Relaxed crystal structures

CrSiO4(TeO3) (R-3m), relaxed in r2SCAN+rVV10:
{"group": "R-3m", "cell": {"a": 5.695, "c": 30.764}, "sites": [["Cr", "6c", 0, 0, 0.1533], ["Si", "6c", 0, 0, 0.2635], ["Te", "6c", 0, 0, 0.4167], ["O", "6c", 0, 0, 0.2102], ["O", "18h", 0.1825, 0.8175, 0.5329], ["O", "18h", 0.158, 0.842, 0.281]]}

CrSiO4(TeO3) (P21), relaxed in r2SCAN+rVV10:
{"group": "P2_1", "cell": {"a": 9.665, "b": 4.744, "c": 5.26, "beta": 97.01}, "sites": [["Cr", "2a", 0.139, 0, 0.1384], ["Te", "2a", 0.1361, 0.4581, 0.6348], ["Si", "2a", 0.4011, 0.7197, 0.9709], ["O", "2a", 0.0505, 0.639, 0.9078], ["O", "2a", 0.0607, 0.7931, 0.4235], ["O", "2a", 0.192, 0.2998, 0.3336], ["O", "2a", 0.1945, 0.1523, 0.8402], ["O", "2a", 0.2958, 0.8046, 0.1769], ["O", "2a", 0.3104, 0.6363, 0.6976], ["O", "2a", 0.5069, -0.0388, 0.905]]}

CrSiO4(TeO3) (R3), relaxed in r2SCAN+rVV10:
{"group": "R3", "cell": {"a": 5.143, "c": 20.898}, "sites": [["Te", "3a", 0, 0, 0], ["Si", "3a", 0, 0, 0.408], ["O", "3a", 0, 0, 0.4853], ["Cr", "3a", 0, 0, 0.5679], ["O", "9b", 0.271, 0.3379, 0.0517], ["O", "9b", 0.6247, 0.6024, 0.9293]]}

Si2TeO7 (R-3), no spin, relaxed in r2SCAN+rVV10:
{"group": "R-3", "cell": {"a": 4.906, "c": 19.341}, "sites": [["Te", "3a", 0, 0, 0], ["Si", "6c", 0, 0, 0.4175], ["O", "3b", 0, 0, 0.5], ["O", "18f", 0.2895, 0.3327, 0.0577]]}

CrSiO4(TeO3) (P1), relaxed in r2SCAN+rVV10:
{"group": "P1", "cell": {"a": 4.852, "b": 4.869, "c": 35.624, "alpha": 91.27, "beta": 90.02, "gamma": 120.03}, "sites": [["Te", "1a", 0, 0, 0.0315], ["Te", "1a", 0.0142, 0.0268, 0.1542], ["Te", "1a", 0.3535, 0.7061, 0.2157], ["Te", "1a", 0.6929, 0.3855, 0.2773], ["Te", "1a", 0.0322, 0.0648, 0.3387], ["Te", "1a", 0.0453, 0.0918, 0.4615], ["Cr", "1a", 0.3403, 0.68, 0.0932], ["Cr", "1a", 0.674, 0.347, 0.0929], ["Cr", "1a", 0.3721, 0.7448, 0.4001], ["Cr", "1a", 0.7058, 0.4117, 0.3997], ["Cr", "1a", 0.3619, 0.524, 0.5882], ["Cr", "1a", 0.6778, 0.5664, 0.9045], ["Si", "1a", 0.3821, 0.768, 0.5071], ["Si", "1a", 0.2226, 0.5758, 0.6742], ["Si", "1a", -0.1049, -0.0902, 0.7036], ["Si", "1a", -0.0823, 0.0198, 0.7895], ["Si", "1a", 0.5902, 0.3686, 0.8187], ["Si", "1a", 0.6612, 0.3236, 0.9858], ["O", "1a", 0.6978, 0.6611, 0.0002], ["O", "1a", 0.3278, 0.0259, 0], ["O", "1a", 0.9619, 0.2879, -0.0004], ["O", "1a", 0.6699, 0.0025, 0.0622], ["O", "1a", 0.0084, 0.6777, 0.0621], ["O", "1a", 0.3323, 0.3406, 0.0621], ["O", "1a", 0.3435, 0.0249, 0.1237], ["O", "1a", 0.0058, 0.3477, 0.1237], ["O", "1a", 0.6829, 0.6875, 0.1237], ["O", "1a", 0.3318, 0.3646, 0.1853], ["O", "1a", 0.6858, 1.0159, 0.1853], ["O", "1a", 0.0339, 0.719, 0.1852], ["O", "1a", 0.3781, 0.0456, 0.2464], ["O", "1a", 0.0233, 0.4013, 0.2465], ["O", "1a", 0.6682, 0.6904, 0.2465], ["O", "1a", 1.0126, 0.7274, 0.3078], ["O", "1a", 0.3603, 0.3724, 0.3077], ["O", "1a", 0.7147, 0.0755, 0.3077], ["O", "1a", 0.3638, 0.0667, 0.3693], ["O", "1a", 0.0405, 0.4038, 0.3692], ["O", "1a", 0.7031, 0.7437, 0.3693], ["O", "1a", 0.7126, 0.0898, 0.4308], ["O", "1a", 0.038, 0.752, 0.4309], ["O", "1a", 0.3761, 0.4137, 0.4308], ["O", "1a", 0.0811, 0.4296, 0.4927], ["O", "1a", 0.7166, 0.8011, 0.4928], ["O", "1a", 0.3454, 1.0656, 0.4935], ["O", "1a", 0.3858, 0.7731, 0.5525], ["O", "1a", 0.6706, 0.4983, 0.5893], ["O", "1a", 0.0752, 0.1838, 0.58], ["O", "1a", 0.317, 0.6756, 0.631], ["O", "1a", 0.1203, 0.2084, 0.6781], ["O", "1a", 0.5239, 0.8086, 0.7009], ["O", "1a", -0.0738, 0.6141, 0.6876], ["O", "1a", 0.0125, -0.0042, 0.7467], ["O", "1a", 0.6203, 0.6917, 0.8033], ["O", "1a", 0.2194, 0.1007, 0.8162], ["O", "1a", 0.8117, 0.2845, 0.7927], ["O", "1a", 0.7195, 0.4118, 0.8617], ["O", "1a", -0.0321, 0.9068, 0.9117], ["O", "1a", 0.3712, 0.5953, 0.9032], ["O", "1a", 0.6549, 0.3196, 0.9404]]}

Cr2TeO6 (P-31m), relaxed in r2SCAN+rVV10:
{"group": "P-31m", "cell": {"a": 4.857, "c": 4.358}, "sites": [["Te", "1a", 0, 0, 0], ["Cr", "2d", "1/3", "2/3", 0.5], ["O", "6k", 0.3309, 0, 0.2491]]}

Cr2Te2O9 (C2/c), relaxed in r2SCAN+rVV10:
{"group": "C2/c", "cell": {"a": 22.152, "b": 4.715, "c": 5.405, "beta": 100.18}, "sites": [["Cr", "8f", 0.3011, 0.2384, 0.8746], ["Te", "8f", 0.4193, 0.2629, 0.6462], ["O", "8f", 0.2741, 0.9283, 0.661], ["O", "8f", 0.3383, 0.5842, 0.0961], ["O", "8f", 0.3895, 0.9267, 0.4356], ["O", "8f", 0.4464, 0.5806, 0.8616], ["O", "4e", 0, 0.4045, 0.25]]}

CrSiO4(TeO3) (P-1), relaxed in r2SCAN+rVV10:
{"group": "P-1", "cell": {"a": 4.851, "b": 4.816, "c": 24.62, "alpha": 89.79, "beta": 85.47, "gamma": 119.87}, "sites": [["Cr", "2i", 0.3338, 0.667, -0.0001], ["Cr", "2i", 0.4196, 0.2077, 0.4305], ["Te", "2i", 0.951, 0.9742, 0.0898], ["Te", "2i", 0.1317, 0.5598, 0.3543], ["Si", "2i", 0.5791, 0.2871, 0.1566], ["Si", "2i", 0.5018, 0.2474, 0.2867], ["O", "2i", 0.3041, 0.983, 0.0452], ["O", "2i", 0.9795, 0.3211, 0.0449], ["O", "2i", 0.6422, 0.6582, 0.0451], ["O", "2i", 0.8927, 0.6285, 0.1358], ["O", "2i", 0.256, 0.2599, 0.1358], ["O", "2i", 0.6265, 0.9916, 0.1357], ["O", "2i", 0.5434, 0.2681, 0.2217], ["O", "2i", 0.1876, 0.9044, 0.3071], ["O", "2i", 0.8208, 0.2715, 0.3091], ["O", "2i", 0.4593, 0.5462, 0.3077], ["O", "2i", 0.4115, 0.8644, 0.4031], ["O", "2i", 0.7863, 0.5277, 0.405], ["O", "2i", 0.1095, 0.217, 0.3979], ["O", "2i", 0.3308, 0.1591, 0.4932]]}

CrSiO4(TeO3) (P-1), relaxed in r2SCAN+rVV10:
{"group": "P-1", "cell": {"a": 36.151, "b": 4.757, "c": 5.168, "alpha": 90.18, "beta": 89.73, "gamma": 89.94}, "sites": [["Cr", "1a", 0, 0, 0], ["Cr", "1g", 0, 0.5, 0.5], ["Cr", "2i", 0.0643, -0.0057, 0.3277], ["Cr", "2i", 0.065, 0.4988, 0.8126], ["Cr", "2i", 0.1345, 0.0253, 0.635], ["Te", "2i", 0.1327, 0.5002, 0.1374], ["Te", "2i", 0.2278, 0.0066, 0.5497], ["Te", "2i", 0.2294, 0.5085, 0.0485], ["Te", "1e", 0.5, 0.5, 0], ["Te", "1f", 0.5, 0, 0.5], ["Si", "2i", 0.3034, 0.2774, 0.7551], ["Si", "2i", 0.3665, 0.1089, 0.0919], ["Si", "2i", 0.3618, 0.6098, 0.4528], ["Si", "2i", 0.4251, 0.7754, 0.7909], ["O", "2i", 0.0181, 0.3224, 0.8056], ["O", "2i", 0.0182, 0.1779, 0.3084], ["O", "2i", 0.047, 0.6802, 0.5122], ["O", "2i", 0.0471, 0.8246, 0.0122], ["O", "2i", 0.0827, 0.3329, 0.1309], ["O", "2i", 0.0838, 0.1763, 0.625], ["O", "2i", 0.1137, 0.6762, 0.8266], ["O", "2i", 0.1138, 0.8269, 0.3286], ["O", "2i", 0.1479, 0.3299, 0.4429], ["O", "2i", 0.1451, 0.1664, 0.9376], ["O", "2i", 0.1789, 0.8607, 0.575], ["O", "2i", 0.1799, 0.6632, 0.0817], ["O", "2i", 0.2126, 0.3364, 0.7374], ["O", "2i", 0.215, 0.1822, 0.2327], ["O", "2i", 0.2449, 0.6835, 0.3608], ["O", "2i", 0.2431, 0.8359, 0.8643], ["O", "2i", 0.2776, 0.1332, 0.5337], ["O", "2i", 0.2788, 0.3867, 0.0016], ["O", "2i", 0.3331, 0.0687, 0.8874], ["O", "2i", 0.3243, 0.5259, 0.6025], ["O", "2i", 0.3594, 0.9306, 0.3536], ["O", "2i", 0.3688, 0.4303, 0.1906], ["O", "2i", 0.3954, 0.5692, 0.6556], ["O", "2i", 0.4042, 1.0248, 0.9435], ["O", "2i", 0.4503, 0.6275, 1.0131], ["O", "2i", 0.4505, 0.8811, 0.5486], ["O", "2i", 0.483, 0.1755, 0.1888], ["O", "2i", 0.4866, 0.3286, 0.6848]]}

CrSiO4(TeO3) (P1), relaxed in r2SCAN+rVV10:
{"group": "P1", "cell": {"a": 4.865, "b": 4.878, "c": 34.649, "alpha": 90.69, "beta": 89.84, "gamma": 120.01}, "sites": [["Te", "1a", 0, 0, 0.0323], ["Te", "1a", 0.3346, 0.6726, 0.0957], ["Te", "1a", 0.6692, 0.345, 0.1589], ["Te", "1a", 0.0038, 0.0174, 0.222], ["Te", "1a", 0.0112, 0.0417, 0.4652], ["Te", "1a", 0.6811, 0.3824, 0.5285], ["Cr", "1a", 0.3391, 0.6906, 0.2857], ["Cr", "1a", 0.6722, 0.357, 0.2854], ["Cr", "1a", 0.0075, 0.0296, 0.3436], ["Cr", "1a", 0.3427, 0.7021, 0.4015], ["Cr", "1a", 0.6758, 0.3685, 0.4017], ["Cr", "1a", 0.3285, 0.4708, 0.6586], ["Si", "1a", 0.3504, 0.722, 0.5753], ["Si", "1a", 0.1939, 0.5183, 0.7473], ["Si", "1a", 0.8638, 0.8491, 0.7775], ["Si", "1a", 0.8775, 0.9534, 0.8656], ["Si", "1a", 0.549, 0.2975, 0.8955], ["Si", "1a", 0.6662, 0.3292, 0.9853], ["O", "1a", 0.9601, 0.6654, 0.0001], ["O", "1a", 0.3304, 0.2886, -0.0001], ["O", "1a", 0.7069, 0.0364, 0], ["O", "1a", 0.0242, 0.3372, 0.0639], ["O", "1a", 0.6663, 0.6925, 0.0639], ["O", "1a", 0.3115, 0.9793, 0.064], ["O", "1a", 0.6463, 0.0098, 0.1272], ["O", "1a", 0.0009, 0.6519, 0.1272], ["O", "1a", 0.3585, 0.3648, 0.1271], ["O", "1a", 0.6902, 0.6842, 0.19], ["O", "1a", 0.3335, 0.0322, 0.19], ["O", "1a", 0.9859, 0.3272, 0.19], ["O", "1a", 0.6695, 0.0165, 0.2529], ["O", "1a", 0.0088, 0.6898, 0.2529], ["O", "1a", 0.3356, 0.3556, 0.2529], ["O", "1a", 0.3486, 0.0272, 0.3133], ["O", "1a", 0.0059, 0.368, 0.3134], ["O", "1a", 0.6651, 0.6844, 0.3133], ["O", "1a", 0.667, 0.0333, 0.3739], ["O", "1a", 0.0077, 0.6905, 0.3738], ["O", "1a", 0.3504, 0.3741, 0.3738], ["O", "1a", 0.3415, 0.0348, 0.4343], ["O", "1a", 0.0141, 0.3734, 0.4343], ["O", "1a", 0.6751, 0.7074, 0.4343], ["O", "1a", 0.9964, 0.7165, 0.4972], ["O", "1a", 0.3417, 0.3567, 0.4973], ["O", "1a", 0.6996, 0.0622, 0.4973], ["O", "1a", 0.3914, 0.0568, 0.5614], ["O", "1a", 0.0149, 0.4261, 0.5605], ["O", "1a", 0.6442, 0.679, 0.5605], ["O", "1a", 0.3525, 0.7231, 0.622], ["O", "1a", 0.6343, 0.4414, 0.6587], ["O", "1a", 0.0393, 0.1329, 0.651], ["O", "1a", 0.2904, 0.6216, 0.7028], ["O", "1a", 0.0901, 0.1508, 0.7514], ["O", "1a", 0.4936, 0.7471, 0.7746], ["O", "1a", 0.8984, 0.557, 0.7611], ["O", "1a", 0.9762, 0.9299, 0.8218], ["O", "1a", 0.5835, 0.6249, 0.8805], ["O", "1a", 0.177, 0.0364, 0.8932], ["O", "1a", 0.7666, 0.2143, 0.868], ["O", "1a", 0.6716, 0.326, 0.9391]]}

CrSiO4(TeO3) (P1), relaxed in r2SCAN+rVV10:
{"group": "P1", "cell": {"a": 4.852, "b": 4.854, "c": 36.044, "alpha": 89.97, "beta": 90.44, "gamma": 120.03}, "sites": [["Te", "1a", 0, 0, 0.0311], ["Te", "1a", 0.0089, 0.004, 0.1528], ["Te", "1a", 0.6372, 0.3233, 0.4108], ["Te", "1a", -0.0255, -0.0084, 0.472], ["Te", "1a", -0.0227, -0.0098, 0.7302], ["Te", "1a", -0.0135, -0.0057, 0.852], ["Cr", "1a", 0.3378, 0.6686, 0.092], ["Cr", "1a", 0.6712, 0.3353, 0.0919], ["Cr", "1a", 0.3152, 0.6589, 0.791], ["Cr", "1a", 0.6486, 0.3256, 0.7912], ["Cr", "1a", 0.3231, 0.4555, 0.2822], ["Cr", "1a", 0.311, 0.8682, 0.6012], ["Si", "1a", 0.346, 0.6724, 0.198], ["Si", "1a", 0.301, 0.6559, 0.3656], ["Si", "1a", 0.3114, 0.6599, 0.5172], ["Si", "1a", 0.3076, 0.6555, 0.685], ["Si", "1a", 0.6567, 0.3291, 0.8973], ["Si", "1a", 0.6635, 0.3319, 0.9858], ["O", "1a", 0.7, 0.668, -0.0001], ["O", "1a", 0.3286, 0.0322, -0.0001], ["O", "1a", 0.9646, 0.2966, -0.0001], ["O", "1a", 0.669, -0.0034, 0.0614], ["O", "1a", 0.0066, 0.672, 0.0614], ["O", "1a", 0.3312, 0.3344, 0.0614], ["O", "1a", 0.3398, 0.0072, 0.1225], ["O", "1a", 0.0024, 0.3321, 0.1225], ["O", "1a", 0.6778, 0.6696, 0.1225], ["O", "1a", 0.3097, 0.3363, 0.184], ["O", "1a", 0.6801, 0.9728, 0.1839], ["O", "1a", 0.0448, 0.7083, 0.1842], ["O", "1a", 0.3501, 0.6744, 0.2428], ["O", "1a", 0.6208, 0.4133, 0.2861], ["O", "1a", 0.0234, 0.1159, 0.2795], ["O", "1a", 0.2987, 0.657, 0.3208], ["O", "1a", 0.34, -0.0084, 0.3795], ["O", "1a", -0.0328, 0.3595, 0.3799], ["O", "1a", 0.5986, 0.6177, 0.3799], ["O", "1a", 0.9516, 0.6574, 0.4414], ["O", "1a", 0.3055, 0.3024, 0.4413], ["O", "1a", 0.6599, 0.012, 0.4414], ["O", "1a", 0.0141, 0.3235, 0.5032], ["O", "1a", 0.6448, 0.6969, 0.5029], ["O", "1a", 0.272, 0.9561, 0.503], ["O", "1a", 0.3143, 0.6609, 0.562], ["O", "1a", 0.6124, 0.2075, 0.6022], ["O", "1a", 0.0132, 0.9118, 0.6003], ["O", "1a", 0.3031, 0.6535, 0.6403], ["O", "1a", 0.0086, 0.3194, 0.6989], ["O", "1a", 0.6439, 0.6904, 0.6991], ["O", "1a", 0.2736, 0.9565, 0.6991], ["O", "1a", 0.6508, -0.0043, 0.7606], ["O", "1a", -0.0247, 0.6578, 0.7606], ["O", "1a", 0.3128, 0.3202, 0.7606], ["O", "1a", 0.3132, -0.0111, 0.8216], ["O", "1a", -0.0114, 0.3266, 0.8217], ["O", "1a", 0.6509, 0.6643, 0.8216], ["O", "1a", 0.9557, 0.6646, 0.8832], ["O", "1a", 0.3198, 0.293, 0.8832], ["O", "1a", 0.6911, 0.0285, 0.8832], ["O", "1a", 0.6601, 0.3305, 0.9415]]}

CrSiO4(TeO3) (P21/c), relaxed in r2SCAN+rVV10:
{"group": "P2_1/c", "cell": {"a": 12.142, "b": 4.923, "c": 7.004, "beta": 93.57}, "sites": [["Cr", "4e", 0.0407, 0.243, 0.4062], ["Si", "4e", 0.4263, 0.0414, 0.2601], ["Te", "4e", 0.241, 0.7409, 0.9964], ["O", "4e", 0.026, 0.0951, 0.6675], ["O", "4e", 0.1008, 0.5773, 0.5307], ["O", "4e", 0.1744, 0.0934, 0.4086], ["O", "4e", 0.24, 0.589, 0.249], ["O", "4e", 0.3242, 0.042, 0.0958], ["O", "4e", 0.3777, 0.5667, 0.9575], ["O", "4e", 0.4741, 0.1572, 0.7931]]}
